Relaxed crystal structures

CdGeO3 (C2/c), relaxed in PBE:
{"group": "C2/c", "cell": {"a": 10.388, "b": 9.873, "c": 5.491, "beta": 103.54}, "sites": [["Cd", "4e", 0, 0.0979, 0.25], ["Cd", "4e", 0, 0.7139, 0.25], ["Ge", "8f", 0.205, 0.4121, 0.2713], ["O", "8f", 0.1205, 0.0923, 0.6525], ["O", "8f", 0.1241, 0.2681, 0.1281], ["O", "8f", 0.1478, 0.4477, 0.5549]]}

Na2GeO3 (Cmc21), relaxed in PBE:
{"group": "Cmc2_1", "cell": {"a": 10.962, "b": 6.311, "c": 5.008}, "sites": [["Na", "8b", 0.1669, 0.3391, 0], ["Ge", "4a", 0, 0.1637, 0.5315], ["O", "8b", 0.1368, 0.296, 0.4717], ["O", "4a", 0, 0.1049, 0.8937]]}

Na2ZnGeO4 (Pc), relaxed in PBE:
{"group": "Pn", "cell": {"a": 7.188, "b": 5.68, "c": 5.426, "beta": 90.12}, "sites": [["Ge", "2a", 0, 0.1856, 0], ["Zn", "2a", 0.2472, 0.6867, -0.0035], ["Na", "2a", 0.4973, 0.1743, -0.0143], ["Na", "2a", 0.7528, 0.6768, -0.0121], ["O", "2a", -0.0257, 0.2064, 0.3266], ["O", "2a", 0.2935, 0.7049, 0.3586], ["O", "2a", 0.5258, 0.1175, 0.416], ["O", "2a", 0.7035, 0.6524, 0.4139]]}

Na2GeTeO6 (R3), relaxed in PBE:
{"group": "R3", "cell": {"a": 5.188, "c": 16.235}, "sites": [["Na", "3a", 0, 0, 0.357], ["Na", "3a", 0, 0, 0.6358], ["Ge", "3a", 0, 0, 0.1591], ["Te", "3a", 0, 0, 0.8348], ["O", "9b", 0.3225, 0.0472, 0.2322], ["O", "9b", 0.6704, 0.9485, 0.7627]]}

Cs2GeO3 (Cmc21), relaxed in PBE:
{"group": "Cmc2_1", "cell": {"a": 13.257, "b": 7.217, "c": 5.904}, "sites": [["Cs", "8b", 0.1565, 0.3136, 0], ["Ge", "4a", 0, 0.1473, 0.5126], ["O", "8b", 0.1137, 0.2687, 0.4942], ["O", "4a", 0, 0.0407, 0.8009]]}

Li2GeO3 (Cmc21), relaxed in PBE:
{"group": "Cmc2_1", "cell": {"a": 9.692, "b": 5.527, "c": 4.931}, "sites": [["Li", "8b", 0.1756, 0.3433, 0], ["Ge", "4a", 0, 0.1786, 0.4876], ["O", "8b", 0.1535, 0.3183, 0.3954], ["O", "4a", 0, 0.1352, 0.8586]]}

KAlGeO4 (Cc), relaxed in PBE:
{"group": "Cc", "cell": {"a": 5.347, "b": 9.255, "c": 8.931, "beta": 89.95}, "sites": [["K", "4a", 0.08, 0.007, 0.25], ["Al", "4a", 0.0754, 0.3365, 0.0619], ["Ge", "4a", 0.0751, 0.6654, 0.9445], ["O", "4a", 0.9358, 0.5008, 0.0021], ["O", "4a", 0.8557, 0.195, 0.0433], ["O", "4a", 0.3591, 0.3084, 0.9645], ["O", "4a", 0.1567, 0.3443, 0.2531]]}

RbAlGeO4 (Cc), relaxed in PBE:
{"group": "Cc", "cell": {"a": 5.436, "b": 9.346, "c": 9.159, "beta": 89.95}, "sites": [["Rb", "4a", 0.08, -0.0012, 0.25], ["Al", "4a", 0.078, 0.3341, 0.0608], ["Ge", "4a", 0.0779, 0.6661, 0.9436], ["O", "4a", 0.9568, 0.5001, 0.0014], ["O", "4a", 0.8757, 0.1931, 0.0148], ["O", "4a", 0.3768, 0.3075, 0.9892], ["O", "4a", 0.1057, 0.3375, 0.252]]}

CsAlGeO4 (P31c), relaxed in PBE:
{"group": "P31c", "cell": {"a": 5.554, "c": 9.229}, "sites": [["Cs", "2a", 0, 0, 0.25], ["Al", "2b", "1/3", "2/3", 0.061], ["Ge", "2b", "1/3", "2/3", 0.4433], ["O", "2b", "1/3", "2/3", 0.2522], ["O", "6c", 0.4093, 0.0004, 0.0019]]}
